Relaxed structures: I-42m Cu2CdSnTe4(001) on Fm-3m PbS(100)

1 cell of Cu2CdSnTe4(001) on 2 of PbS(100), with [100] along [001]; the film is strained by −4.3% and −4.3% in the plane and +5.7% along its normal. The learned potential PET-MAD placed the film on the substrate, for up to three pairs of terminations. DFT then relaxed up to 6 Å on each side of the interface, with the rest of the substrate held and the rest of the film rigid, and the same atoms of each slab alone.

The interface (4 Cd, 8 Cu, 16 Pb, 16 S, 4 Sn and 16 Te atoms), relaxed in r2SCAN+rVV10:
64
Lattice="4.2033 4.2033 0 -4.2033 4.2033 0 0 0 60.48" pbc="T T F"
Pb -2.097 2.104 6.633
Pb -2.097 6.307 6.633
S 0.006 0.008 6.679
S 0.006 4.211 6.679
S -2.096 2.099 9.41
S -2.096 6.302 9.41
Pb -4.201 4.201 9.454
Pb 0.003 4.201 9.454
S 0 0 12.563
Pb -2.102 2.102 12.563
Pb 2.102 2.102 12.563
S 0 4.203 12.563
Pb 0 0 15.535
S -2.102 2.102 15.535
S 2.102 2.102 15.535
Pb 0 4.203 15.535
S 0 0 18.507
Pb -2.102 2.102 18.507
Pb 2.102 2.102 18.507
S 0 4.203 18.507
Pb 0 0 21.48
S -2.102 2.102 21.48
S 2.102 2.102 21.48
Pb 0 4.203 21.48
Pb -2.082 6.275 24.465
S 0.003 4.169 24.552
S 4.171 4.173 24.572
Pb 2.105 6.285 24.554
S 2.076 6.327 27.314
Pb 0.038 4.131 27.447
S -2.127 6.212 27.39
Pb 0.052 8.347 27.412
Cu -1.698 6.032 29.612
Te -1.37 3.768 30.614
Te 2.719 4.127 30.629
Cd -3.543 4.014 32.389
Sn 0.665 4.032 32.484
Te 0.709 1.899 34.256
Te 0.702 6.144 34.272
Cu -1.398 1.91 35.683
Cu -1.396 6.112 35.68
Te -1.393 4.014 37.109
Te 2.819 4.008 37.108
Sn -3.49 4.006 38.944
Cd 0.713 4.008 38.943
Te 0.705 1.903 40.776
Te 0.706 6.111 40.78
Cu -1.396 1.909 42.205
Cu -1.398 6.113 42.208
Te -1.385 4.008 43.633
Te 2.811 4.014 43.634
Cd -3.49 4.008 45.468
Sn 0.713 4.006 45.469
Te 0.706 1.908 47.305
Te 0.705 6.106 47.301
Cu -1.398 1.91 48.733
Cu -1.396 6.112 48.73
Te -1.371 4.002 50.153
Te 2.791 4.02 50.153
Sn -3.496 3.998 51.955
Cd 0.71 4.004 52.056
Te 1.008 1.828 53.812
Cu -1.391 1.902 53.785
Te 0.412 6.174 53.82

The strained slab of I-42m Cu2CdSnTe4(001) alone (4 Cd, 8 Cu, 4 Sn and 16 Te atoms), relaxed in r2SCAN+rVV10:
32
Lattice="4.2033 4.2033 0 -4.2033 4.2033 0 0 0 38.4" pbc="T T F"
Te -1.332 3.712 7.594
Te 2.733 4.292 7.594
Cu -1.402 6.104 7.614
Cd -3.502 3.995 9.36
Sn 0.702 3.995 9.473
Te 0.706 1.869 11.257
Te 0.686 6.121 11.256
Cu -1.408 1.893 12.676
Cu -1.405 6.095 12.673
Te -1.402 3.997 14.102
Te 2.809 3.991 14.101
Sn -3.5 3.989 15.937
Cd 0.704 3.991 15.936
Te 0.696 1.885 17.77
Te 0.696 6.094 17.773
Cu -1.405 1.892 19.198
Cu -1.408 6.096 19.201
Te -1.394 3.991 20.626
Te 2.801 3.997 20.627
Cd -3.5 3.991 22.461
Sn 0.704 3.989 22.462
Te 0.696 1.89 24.298
Te 0.696 6.089 24.295
Cu -1.408 1.893 25.726
Cu -1.405 6.095 25.723
Te -1.38 3.985 27.146
Te 2.782 4.003 27.146
Sn -3.505 3.981 28.948
Cd 0.7 3.986 29.049
Te 0.999 1.811 30.806
Cu -1.401 1.885 30.778
Te 0.403 6.157 30.813
